Relaxed structures: R-3m RbDyO2(10-14) on Cmcm Ta3N5(001)

3 cells of RbDyO2(10-14) on 4 of Ta3N5(001), with [20-2-1] along [100]; the film is strained by +1.8% and −1.5% in the plane and −0.2% along its normal. The learned potential PET-MAD placed the film on the substrate, for up to three pairs of terminations. DFT then relaxed up to 6 Å on each side of the interface, with the rest of the substrate held and the rest of the film rigid, and the same atoms of each slab alone.

The interface (24 Dy, 100 N, 48 O, 24 Rb and 60 Ta atoms), relaxed in r2SCAN+rVV10:
256
Lattice="-7.7481 0 0 0 -10.2404 0 0 0 60.48" pbc="T T F"
N -5.814 -8.221 7.749
N -1.94 -8.221 7.749
N -3.877 -3.101 7.749
N -0.003 -3.101 7.749
Ta -3.877 -8.779 8.015
Ta -0.003 -8.779 8.015
Ta -5.814 -3.659 8.015
Ta -1.94 -3.659 8.015
N -5.813 -5.424 8.472
N -1.939 -5.424 8.472
N -3.876 -0.303 8.472
N -0.002 -0.303 8.472
Ta -5.812 -7 9.575
Ta -1.938 -7 9.575
Ta -3.875 -1.879 9.575
Ta -0.001 -1.879 9.575
N -3.875 -7.733 9.684
N -0.001 -7.733 9.684
N -5.812 -2.613 9.684
N -1.938 -2.613 9.684
N -5.809 -5.583 11.082
N -1.935 -5.583 11.082
N -7.746 -0.463 11.082
N -3.873 -0.463 11.082
N -5.812 -8.254 11.486
N -1.938 -8.254 11.486
N -3.875 -3.133 11.486
N -0.001 -3.133 11.486
Ta -7.745 -8.86 11.684
Ta -3.872 -8.86 11.684
Ta -5.809 -3.74 11.684
Ta -1.935 -3.74 11.684
Ta -5.811 -6.489 12.896
Ta -1.937 -6.489 12.896
Ta -3.874 -1.369 12.896
Ta 0 -1.369 12.896
N -3.874 -7.083 13.036
N 0 -7.083 13.036
N -5.811 -1.963 13.036
N -1.937 -1.963 13.036
N -3.874 -9.759 13.504
N 0 -9.759 13.504
N -5.811 -4.639 13.504
N -1.937 -4.639 13.504
Ta -3.874 -8.224 14.848
Ta 0 -8.224 14.848
N -5.811 -7.547 14.848
N -1.937 -7.547 14.848
Ta -5.811 -3.104 14.848
Ta -1.937 -3.104 14.848
N -3.874 -2.426 14.848
N 0 -2.426 14.848
N -3.874 -9.759 16.191
N 0 -9.759 16.191
N -5.811 -4.639 16.191
N -1.937 -4.639 16.191
N -3.874 -7.083 16.659
N 0 -7.083 16.659
N -5.811 -1.963 16.659
N -1.937 -1.963 16.659
Ta -5.811 -6.489 16.799
Ta -1.937 -6.489 16.799
Ta -3.874 -1.369 16.799
Ta 0 -1.369 16.799
Ta -3.874 -8.872 18.032
Ta 0 -8.872 18.032
Ta -5.811 -3.752 18.032
Ta -1.937 -3.752 18.032
N -5.811 -8.278 18.172
N -1.937 -8.278 18.172
N -3.874 -3.158 18.172
N 0 -3.158 18.172
N -5.811 -5.602 18.64
N -1.937 -5.602 18.64
N -3.874 -0.482 18.64
N 0 -0.482 18.64
N -3.874 -7.814 19.984
N 0 -7.814 19.984
Ta -5.811 -7.136 19.984
Ta -1.937 -7.136 19.984
N -5.811 -2.694 19.984
N -1.937 -2.694 19.984
Ta -3.874 -2.016 19.984
Ta 0 -2.016 19.984
N -5.811 -5.602 21.327
N -1.937 -5.602 21.327
N -3.874 -0.482 21.327
N 0 -0.482 21.327
N -5.811 -8.278 21.795
N -1.937 -8.278 21.795
N -3.874 -3.158 21.795
N 0 -3.158 21.795
Ta -3.874 -8.872 21.935
Ta 0 -8.872 21.935
Ta -5.811 -3.752 21.935
Ta -1.937 -3.752 21.935
Ta -5.811 -6.489 23.168
Ta -1.937 -6.489 23.168
Ta -3.874 -1.369 23.168
Ta 0 -1.369 23.168
N -3.874 -7.083 23.308
N 0 -7.083 23.308
N -5.811 -1.963 23.308
N -1.937 -1.963 23.308
N -3.874 -9.759 23.776
N 0 -9.759 23.776
N -5.811 -4.639 23.776
N -1.937 -4.639 23.776
Ta -3.874 -8.224 25.119
Ta 0 -8.224 25.119
N -5.811 -7.547 25.119
N -1.937 -7.547 25.119
Ta -5.811 -3.104 25.119
Ta -1.937 -3.104 25.119
N -3.874 -2.426 25.119
N 0 -2.426 25.119
N -3.874 -9.759 26.463
N 0 -9.759 26.463
N -5.811 -4.639 26.463
N -1.937 -4.639 26.463
N -3.874 -7.083 26.931
N 0 -7.083 26.931
N -5.811 -1.963 26.931
N -1.937 -1.963 26.931
Ta -5.811 -6.489 27.071
Ta -1.937 -6.489 27.071
Ta -3.874 -1.369 27.071
Ta 0 -1.369 27.071
Ta -3.908 -8.779 28.202
Ta -0.011 -8.914 28.283
N -1.943 -8.285 28.346
Ta -5.803 -3.758 28.335
Ta -1.896 -3.705 28.297
N -5.858 -8.3 28.363
N -7.716 -3.159 28.435
N -3.839 -3.055 28.481
N -5.812 -5.613 28.927
N -1.992 -5.575 28.885
N -0.004 -0.515 28.957
N -3.93 -0.329 29.178
N -3.932 -7.597 29.988
N -0.074 -7.842 30.142
Ta -2.024 -7.1 30.141
Ta -5.866 -7.221 30.307
N -5.784 -2.91 30.356
N -1.802 -2.876 30.367
Ta -7.675 -2.045 30.484
Ta -3.799 -2.372 30.575
Ta -4.039 -9.641 31.006
N -2.275 -8.883 31.547
N -5.733 -8.821 31.601
Ta -0.335 -9.039 31.728
N -1.542 -5.975 31.674
N -7.731 -0.64 31.816
N -6.045 -6.008 31.876
N -3.901 -1.047 31.947
N -3.754 -3.88 31.956
Ta -5.763 -4.187 32.094
Ta -1.694 -4.202 32.098
N -7.596 -3.355 32.171
O -0.429 -8.256 33.524
Rb -3.538 -6.665 33.459
Dy -6.958 -6.494 34.102
O -5.844 -4.422 34.111
O -1.508 -4.368 34.051
Rb -3.223 -9.785 34.225
Rb -3.584 -2.628 34.417
Dy -7.042 -9.914 34.531
Dy -7.545 -2.812 34.51
O -5.624 -8.044 34.749
O -0.985 -1.051 34.705
O -5.83 -1.384 34.831
O -7.131 -6.292 36.404
O -7.127 -9.71 36.767
Rb -1.828 -8.058 36.814
Rb -1.903 -4.696 36.789
O -7.215 -3.039 36.787
Dy -5.608 -8.039 36.955
Dy -5.676 -4.644 37.03
Dy -5.679 -1.255 37.044
Rb -1.837 -1.243 37.119
O -4.148 -9.78 37.244
O -4.154 -6.32 37.263
O -4.197 -2.969 37.261
O -5.588 -8.065 39.3
O -5.588 -4.651 39.3
O -5.588 -1.238 39.3
Dy -4.066 -9.769 39.539
Rb -0.192 -9.767 39.541
Dy -4.066 -6.355 39.539
Rb -0.192 -6.354 39.541
Dy -4.066 -2.942 39.539
Rb -0.192 -2.94 39.541
O -2.547 -8.057 39.781
O -2.547 -4.644 39.781
O -2.547 -1.23 39.781
O -3.982 -9.771 41.85
O -3.982 -6.358 41.85
O -3.982 -2.944 41.85
Rb -6.333 -8.06 42.09
Dy -2.46 -8.062 42.089
Rb -6.333 -4.647 42.09
Dy -2.46 -4.649 42.089
Rb -6.333 -1.234 42.09
Dy -2.46 -1.235 42.089
O -0.941 -9.764 42.331
O -0.941 -6.351 42.331
O -0.941 -2.937 42.331
O -2.376 -8.065 44.399
O -2.376 -4.651 44.399
O -2.376 -1.238 44.399
Rb -4.727 -9.767 44.64
Dy -0.854 -9.769 44.639
Rb -4.727 -6.354 44.64
Dy -0.854 -6.355 44.639
Rb -4.727 -2.94 44.64
Dy -0.854 -2.942 44.639
O -7.082 -8.057 44.881
O -7.082 -4.644 44.881
O -7.082 -1.23 44.881
O -0.769 -9.771 46.949
O -0.769 -6.358 46.949
O -0.769 -2.944 46.949
Dy -6.996 -8.062 47.188
Rb -3.121 -8.06 47.189
Dy -6.996 -4.649 47.188
Rb -3.121 -4.647 47.189
Dy -6.996 -1.235 47.188
Rb -3.121 -1.234 47.189
O -5.476 -9.764 47.43
O -5.476 -6.351 47.43
O -5.476 -2.937 47.43
O -6.906 -8.059 49.5
O -6.906 -4.646 49.5
O -6.906 -1.232 49.5
Dy -5.422 -9.766 49.766
Rb -1.434 -9.767 49.758
Dy -5.422 -6.353 49.766
Rb -1.434 -6.354 49.758
Dy -5.422 -2.939 49.766
Rb -1.434 -2.94 49.758
O -3.869 -8.059 49.957
O -3.869 -4.645 49.957
O -3.869 -1.232 49.957
O -5.247 -9.767 52.045
O -5.247 -6.353 52.045
O -5.247 -2.94 52.045
Dy -3.663 -8.059 52.139
Dy -3.663 -4.645 52.139
Dy -3.663 -1.232 52.139
O -2.256 -9.766 52.391
O -2.256 -6.352 52.391
O -2.256 -2.939 52.391
Rb -7.572 -8.059 52.66
Rb -7.572 -4.646 52.66
Rb -7.572 -1.232 52.66

The strained slab of R-3m RbDyO2(10-14) alone (24 Dy, 48 O and 24 Rb atoms), relaxed in r2SCAN+rVV10:
96
Lattice="-7.7481 0 0 0 -10.2404 0 0 0 32" pbc="T T F"
Rb -3.467 -9.799 6.777
Rb -3.466 -6.385 6.774
Rb -3.468 -2.972 6.788
O -1.027 -8.091 7.005
O -1.027 -4.678 7.007
O -1.027 -1.264 7.007
Dy -7.367 -9.798 7.261
O -5.795 -8.092 7.343
Dy -7.366 -6.385 7.261
O -5.796 -4.678 7.343
Dy -7.367 -2.971 7.261
O -5.796 -1.265 7.344
O -7.173 -9.797 9.422
O -7.172 -6.384 9.422
O -7.173 -2.971 9.422
Dy -5.61 -8.091 9.623
Rb -1.845 -8.091 9.64
Dy -5.61 -4.677 9.623
Rb -1.844 -4.678 9.641
Dy -5.611 -1.264 9.623
Rb -1.844 -1.264 9.641
O -4.132 -9.797 9.864
O -4.132 -6.384 9.864
O -4.132 -2.97 9.864
O -5.557 -8.091 11.943
O -5.557 -4.677 11.943
O -5.557 -1.264 11.943
Dy -4.036 -9.795 12.182
Rb -0.161 -9.794 12.183
Dy -4.036 -6.382 12.182
Rb -0.161 -6.38 12.183
Dy -4.036 -2.968 12.182
Rb -0.161 -2.967 12.183
O -2.516 -8.084 12.424
O -2.516 -4.67 12.424
O -2.516 -1.257 12.424
O -3.951 -9.798 14.492
O -3.951 -6.384 14.492
O -3.951 -2.971 14.492
Rb -6.302 -8.087 14.733
Dy -2.429 -8.089 14.732
Rb -6.302 -4.673 14.733
Dy -2.429 -4.675 14.732
Rb -6.302 -1.26 14.733
Dy -2.429 -1.262 14.732
O -0.91 -9.79 14.974
O -0.91 -6.377 14.974
O -0.91 -2.963 14.974
O -2.345 -8.091 17.042
O -2.345 -4.677 17.042
O -2.345 -1.264 17.042
Rb -4.696 -9.794 17.283
Dy -0.823 -9.795 17.282
Rb -4.696 -6.38 17.283
Dy -0.823 -6.382 17.282
Rb -4.696 -2.967 17.283
Dy -0.823 -2.968 17.282
O -7.052 -8.084 17.523
O -7.052 -4.67 17.523
O -7.052 -1.257 17.523
O -0.738 -9.798 19.592
O -0.738 -6.384 19.592
O -0.738 -2.971 19.592
Dy -6.965 -8.089 19.831
Rb -3.09 -8.087 19.832
Dy -6.965 -4.675 19.831
Rb -3.09 -4.673 19.832
Dy -6.965 -1.262 19.831
Rb -3.09 -1.26 19.832
O -5.445 -9.79 20.073
O -5.445 -6.377 20.073
O -5.445 -2.963 20.073
O -6.875 -8.085 22.143
O -6.875 -4.672 22.143
O -6.875 -1.258 22.143
Dy -5.391 -9.793 22.409
Rb -1.403 -9.794 22.401
Dy -5.391 -6.379 22.409
Rb -1.403 -6.38 22.401
Dy -5.391 -2.966 22.409
Rb -1.403 -2.967 22.401
O -3.838 -8.085 22.6
O -3.838 -4.671 22.6
O -3.838 -1.258 22.6
O -5.216 -9.793 24.688
O -5.216 -6.38 24.688
O -5.216 -2.966 24.688
Dy -3.632 -8.085 24.782
Dy -3.632 -4.672 24.782
Dy -3.632 -1.258 24.782
O -2.226 -9.792 25.034
O -2.226 -6.379 25.034
O -2.226 -2.965 25.034
Rb -7.542 -8.086 25.303
Rb -7.542 -4.673 25.303
Rb -7.542 -1.259 25.303
